Relaxed surfaces of PbSiC2 (I-42d)

Miller indices refer to the conventional cell with roughly a = 4.8 Å, c = 9.4 Å. A slab's termination, or an adsorbate's site, needn't be the most stable one. Unless it was free, the lattice is the bulk crystal's, which may come from another functional.

A (100) slab (20 C, 10 Pb and 10 Si atoms), relaxed in r2SCAN:
40
Lattice="4.841 0 0 0 9.3782 0 0 0 26.5225" pbc="T T F"
C 0.425 7.326 7.676
C 4.235 6.435 7.773
Pb 2.349 2.454 8.131
Pb 4.542 0.163 8.162
Si 2.342 6.985 8.47
Si 0.038 4.885 8.699
C 4.017 3.518 9.545
C 1.434 5.725 9.488
C 3.158 8.275 9.568
C 1.198 1.182 9.84
Si 2.349 0.053 10.773
Si 0.031 2.313 10.758
Pb 4.799 7.143 10.842
Pb 2.496 4.557 10.966
C 3.619 1.173 11.648
C 0.86 3.449 12.068
C 1.549 8.243 12.06
C 3.651 5.861 12.401
Pb 0 0.051 13.261
Pb 2.42 2.258 13.261
Si 0 4.67 13.261
Si 2.42 7.037 13.261
C 1.19 5.861 14.121
C 3.981 3.449 14.454
C 3.292 8.243 14.463
C 1.222 1.173 14.874
Pb 2.345 4.557 15.556
Si 2.492 0.053 15.75
Pb 0.042 7.143 15.681
Si 4.81 2.313 15.765
C 3.643 1.182 16.682
C 0.824 3.518 16.977
C 3.407 5.725 17.035
C 1.683 8.275 16.954
Si 4.803 4.885 17.823
Si 2.499 6.985 18.052
Pb 0.299 0.163 18.361
Pb 2.492 2.454 18.391
C 0.606 6.435 18.749
C 4.416 7.326 18.846

A (100) slab (20 C, 10 Pb and 10 Si atoms), relaxed in r2SCAN with the first 16 atoms held:
40
Lattice="4.841 0 0 0 9.3782 0 0 0 26.1845" pbc="T T F"
Pb 0 0 10.841
Pb 2.42 2.345 10.841
Si 0 4.689 10.841
Si 2.42 7.034 10.841
C 1.21 5.861 11.713
C 3.969 3.517 12.051
C 3.293 8.206 12.051
C 1.21 1.172 12.389
Si 2.42 0 13.261
Si 0 2.345 13.261
Pb 2.42 4.689 13.261
Pb 0 7.034 13.261
C 3.631 1.172 14.134
C 0.872 3.517 14.471
C 1.548 8.206 14.471
C 3.631 5.861 14.809
C 1.21 1.172 6.699
Si 2.311 0.542 7.848
Si 0.11 1.803 7.848
Pb 2.782 4.598 8.073
Pb 4.479 7.124 8.073
C 0.127 3.471 8.483
C 2.293 8.252 8.483
C 3.631 1.172 8.933
C 0.84 3.701 9.582
C 1.581 8.022 9.582
C 3.631 5.861 9.969
Pb 2.44 2.439 15.659
Si 0.044 4.741 15.73
Si 2.377 6.982 15.73
Pb 4.822 9.284 15.659
C 1.21 5.861 16.632
C 4.012 3.576 16.94
C 3.249 8.146 16.94
C 1.21 1.172 17.148
Si 2.608 0.23 17.859
Si 4.654 2.115 17.859
Pb 2.455 4.672 18.393
Pb 4.807 7.051 18.393
C 3.631 1.172 18.92

A (101) slab (24 C, 12 Pb and 12 Si atoms), relaxed in r2SCAN with the first 18 atoms held:
48
Lattice="5.8056 0 0 -1.769 8.8004 0 0 0 27.3251" pbc="T T F"
C 2.981 2.999 11.512
C -0.806 7.399 11.512
Pb 0.885 2.257 12.049
Pb 2.903 6.657 12.049
C -0.203 4.088 12.887
C 1.815 8.488 12.887
Si 3.787 3.589 13.125
Si 0 7.989 13.125
C 0.681 0.647 13.663
C 2.7 5.047 13.663
Si 4.672 0.52 14.2
Si 0.885 4.92 14.2
C 3.866 2.221 14.438
C 0.079 6.621 14.438
Pb 1.769 1.852 15.276
Pb 3.787 6.252 15.276
C 0.963 3.925 15.813
C 2.981 8.325 15.813
Pb -1.022 5.529 7.26
Pb 4.403 0.495 7.609
C 1.306 5.182 8.007
C 1.55 3.93 8.499
C 3.782 7.425 8.543
Si 0.075 2.871 8.974
Si 2.1 6.722 8.951
C 0.979 8.27 9.154
C 4.612 4.136 9.297
Si -0.847 8.282 9.73
Si 2.899 4.02 9.934
C 0.165 1.284 9.965
C 2.084 5.613 10.405
Pb 3.737 0.865 10.856
Pb -0.071 5.337 10.957
Pb 4.686 3.166 16.383
Pb 0.925 7.551 16.435
C 3.575 4.989 17.121
C 1.487 0.561 17.228
Si 1.756 4.597 17.366
Si 5.477 0.054 17.569
C 0.684 5.943 18.031
C 4.43 1.562 18.119
Si 2.634 1.563 18.176
Si -1.153 5.943 18.327
C 3.761 7.438 18.701
C 2.049 3.245 18.777
C 2.437 3.789 19.914
Pb 4.703 3.386 20.017
Pb 2.003 6.577 19.992

A (001) slab (12 C, 6 Pb and 6 Si atoms), relaxed in r2SCAN with the first 8 atoms held:
24
Lattice="4.841 0 0 0 4.841 0 0 0 27.3151" pbc="T T F"
Si 0 0 11.899
Pb 2.42 2.42 11.899
C 0.872 1.21 13.071
C 3.969 3.631 13.071
Pb 2.42 0 14.244
Si 0 2.42 14.244
C 3.631 1.548 15.416
C 1.21 3.293 15.416
Pb 0.09 4.715 6.762
Si 2.015 2.721 7.594
C 1.505 1.146 8.342
C 3.342 3.677 8.385
Si 2.423 0.017 9.545
Pb 4.775 2.43 9.548
C 3.623 0.868 10.738
C 1.216 3.966 10.723
Pb 0 0 16.637
Si 2.42 2.421 16.575
C 1.597 1.276 17.79
C 3.244 3.565 17.79
Si 2.42 0 18.902
Pb 0 2.42 19.121
C 4.263 0.344 19.782
C 0.576 4.497 19.782

A (105) slab (48 C, 24 Pb and 24 Si atoms), relaxed in r2SCAN:
96
Lattice="4.841 0 0 0 25.9582 0 0 0 24.9137" pbc="T T F"
Pb 4.696 4.278 6.105
Pb 2.576 19.216 7.448
Si 2.889 2.545 7.481
Pb 0.407 0.274 7.803
C 1.56 3.765 7.795
C 0.381 17.899 7.811
Pb 2.594 13.949 7.973
Si 2.85 5.107 8.127
C 2.859 11.21 8.077
C 1.629 11.556 8.066
C 4.279 23.98 8.246
C 1.699 6.554 8.349
Si 4.683 16.286 8.356
C 0.625 23.484 8.394
C 3.479 1.601 8.917
Si 4.751 11.476 9.068
C 0.877 6.853 9.224
Si 2.522 23.99 9.241
Pb 2.502 8.927 9.3
C 0.808 15.065 9.282
Si 4.82 18.55 9.449
Pb 0.18 3.255 9.487
C 3.375 19.529 9.744
C 3.886 12.933 9.808
C 1.678 25.542 9.758
C 3.628 5.079 9.853
Pb 0.053 21.539 9.882
Pb 2.457 16.486 9.991
C 0.689 10.364 10.356
Si 2.552 1.045 10.466
Si 4.619 6.459 10.649
C 3.295 23.113 10.703
Si 4.77 14.255 10.759
C 1.138 18.164 10.764
C 1.282 2.267 11.206
C 3.83 8.077 11.159
Pb 2.292 11.969 11.217
Si 2.355 19.454 11.31
Pb 0.076 24.797 11.276
Pb 2.429 4.171 11.595
C 3.523 15.35 11.661
C 1.502 21.029 11.766
C 3.703 0.677 11.907
Si 4.708 9.606 11.883
C 0.816 5.762 12.065
C 1.11 13.736 12.13
Si 2.445 22.574 12.296
Pb 4.685 17.143 12.357
Si 0.024 1.98 12.618
Pb 2.265 7.411 12.556
C 3.53 10.818 12.784
C 3.236 18.792 12.849
Si 2.287 14.948 13.031
C 1.283 23.877 13.006
C 3.922 3.525 13.148
C 1.103 9.204 13.253
Pb 0.008 20.383 13.319
Si 4.776 5.1 13.604
Pb 2.497 25.715 13.638
Pb 4.713 12.585 13.697
C 3.703 22.287 13.707
C 1.41 16.477 13.755
C 3.558 6.39 14.15
C 0.875 1.441 14.211
Si 2.349 10.299 14.154
Si 2.199 18.094 14.265
Si 0.131 23.508 14.448
C 3.109 14.189 14.558
Pb 0.036 8.067 14.922
Pb 2.474 3.015 15.031
C 1.465 11.621 15.106
C 1.207 19.474 15.061
C 0.954 5.025 15.17
C 4.099 24.97 15.156
Pb 2.601 21.299 15.427
Si 2.399 6.003 15.465
C 3.228 9.489 15.632
Pb 0.081 15.626 15.613
Si 0.102 0.564 15.673
C 3.298 17.7 15.69
Si 2.33 13.077 15.846
C 1.058 22.953 15.997
C 3.046 1.07 16.52
Si 2.263 8.268 16.558
C 4.119 18 16.565
C 1.859 0.574 16.668
C 4.049 12.997 16.848
C 0.438 13.344 16.837
Si 0.429 19.447 16.787
Pb 0.173 10.604 16.941
C 2.801 6.654 17.103
C 3.98 20.789 17.119
Pb 2.827 24.279 17.111
Si 0.469 22.009 17.433
Pb 0.156 5.338 17.466
Pb 2.275 20.276 18.809

A (100) slab (40 C, 20 Pb and 20 Si atoms), relaxed in r2SCAN:
80
Lattice="9.3782 0 0 0 9.682 0 0 0 26.5225" pbc="T T F"
C 9.05 0.442 7.778
C 2.668 1.979 7.768
C 1.709 2.947 7.82
C 0.63 9.158 7.836
Pb 7.104 4.873 8.1
Pb 4.616 7.239 8.097
Pb 4.853 2.698 8.202
Pb 6.86 9.405 8.204
Si 2.227 0.281 8.606
Si 0.119 2.148 8.601
Si 2.223 4.608 8.598
Si 0.104 7.49 8.606
C 1.161 6.046 9.076
C 8.19 3.212 9.457
C 3.533 8.898 9.464
C 3.557 4.047 9.677
C 8.15 8.051 9.687
C 1.175 1.222 9.802
C 5.855 1.209 9.83
C 5.858 6.056 9.856
Si 4.706 0.031 10.747
Si 7.008 2.394 10.726
Pb 9.271 4.786 10.806
Si 4.744 4.914 10.794
Si 6.968 7.187 10.815
Pb 2.439 7.309 10.77
Pb 2.464 2.479 11.026
Pb 9.254 9.632 10.994
C 5.88 3.646 11.633
C 5.833 8.455 11.674
C 3.522 5.736 12.032
C 3.601 0.837 12.097
C 8.118 1.579 12.059
C 8.184 6.371 12.071
C 1.146 3.678 12.437
C 1.191 8.424 12.364
Si 2.35 9.643 13.249
Pb 6.963 0.009 13.261
Pb 4.812 2.42 13.261
Si 9.326 2.42 13.261
Pb 6.963 4.832 13.262
Si 2.35 4.88 13.273
Si 0.023 7.261 13.261
Pb 4.686 7.261 13.261
C 1.146 1.163 14.085
C 1.191 6.099 14.158
C 3.601 4.004 14.426
C 8.118 3.262 14.463
C 8.184 8.152 14.451
C 3.522 8.787 14.49
C 5.833 6.067 14.848
C 5.88 1.195 14.889
Pb 2.464 2.362 15.496
Pb 9.254 4.891 15.528
Pb 9.271 0.055 15.716
Si 6.968 7.336 15.708
Si 4.744 9.609 15.729
Si 7.008 2.447 15.796
Si 4.706 4.81 15.775
Pb 2.439 7.214 15.752
C 1.175 3.619 16.721
C 5.855 3.632 16.692
C 5.858 8.467 16.667
C 3.557 0.794 16.846
C 8.15 6.472 16.836
C 8.19 1.629 17.066
C 3.533 5.625 17.059
C 1.161 8.477 17.447
Si 2.223 0.233 17.925
Si 0.119 2.693 17.922
Si 2.227 4.56 17.916
Si 0.104 7.033 17.916
Pb 4.853 2.143 18.321
Pb 6.86 5.118 18.319
Pb 4.616 7.284 18.425
Pb 7.104 9.65 18.423
C 1.709 1.894 18.703
C 9.05 4.398 18.745
C 0.63 5.365 18.686
C 2.668 2.862 18.754
